Relaxed crystal structures

Y3Ni13B2 (P6/mmm), relaxed in PBE:
{"group": "P6/mmm", "cell": {"a": 4.954, "c": 10.915}, "sites": [["Y", "1a", 0, 0, 0], ["Y", "2e", 0, 0, 0.328], ["Ni", "4h", "1/3", "2/3", 0.3191], ["Ni", "6i", 0.5, 0, 0.1331], ["Ni", "3g", 0.5, 0, 0.5], ["B", "2c", "1/3", "2/3", 0]]}

Ba2Ni3 (P-3m1), relaxed in PBE:
{"group": "P-3m1", "cell": {"a": 4.208, "c": 9.228}, "sites": [["Ba", "2d", "1/3", "2/3", 0.2674], ["Ni", "1a", 0, 0, 0], ["Ni", "2d", "1/3", "2/3", 0.9681]]}

Sc2Ni6B (Fm-3m), relaxed in PBE:
{"group": "Fm-3m", "cell": {"a": 7.587}, "sites": [["Sc", "8c", 0.25, 0.25, 0.25], ["Ni", "24e", 0.261, 0, 0], ["B", "4a", 0, 0, 0]]}

Lu2Ni6B (Fm-3m), relaxed in PBE:
{"group": "Fm-3m", "cell": {"a": 7.755}, "sites": [["Lu", "8c", 0.25, 0.25, 0.25], ["Ni", "24e", 0.2602, 0, 0], ["B", "4a", 0, 0, 0]]}

Ca3Ni13B2 (P6/mmm), relaxed in PBE:
{"group": "P6/mmm", "cell": {"a": 5.017, "c": 10.764}, "sites": [["Ca", "1a", 0, 0, 0], ["Ca", "2e", 0, 0, 0.3272], ["Ni", "4h", "1/3", "2/3", 0.3187], ["Ni", "6i", 0.5, 0, 0.1309], ["Ni", "3g", 0.5, 0, 0.5], ["B", "2c", "1/3", "2/3", 0]]}

Mg2Ni6B (Fm-3m), relaxed in PBE:
{"group": "Fm-3m", "cell": {"a": 7.471}, "sites": [["Mg", "8c", 0.25, 0.25, 0.25], ["Ni", "24e", 0.2614, 0, 0], ["B", "4a", 0, 0, 0]]}

Li2Ni6B (Fm-3m), relaxed in PBE:
{"group": "Fm-3m", "cell": {"a": 7.311}, "sites": [["Li", "8c", 0.25, 0.25, 0.25], ["Ni", "24e", 0.2635, 0, 0], ["B", "4a", 0, 0, 0]]}

Ni6Cd2B (Fm-3m), relaxed in PBE:
{"group": "Fm-3m", "cell": {"a": 7.604}, "sites": [["Cd", "8c", 0.25, 0.25, 0.25], ["Ni", "24e", 0.2596, 0, 0], ["B", "4a", 0, 0, 0]]}
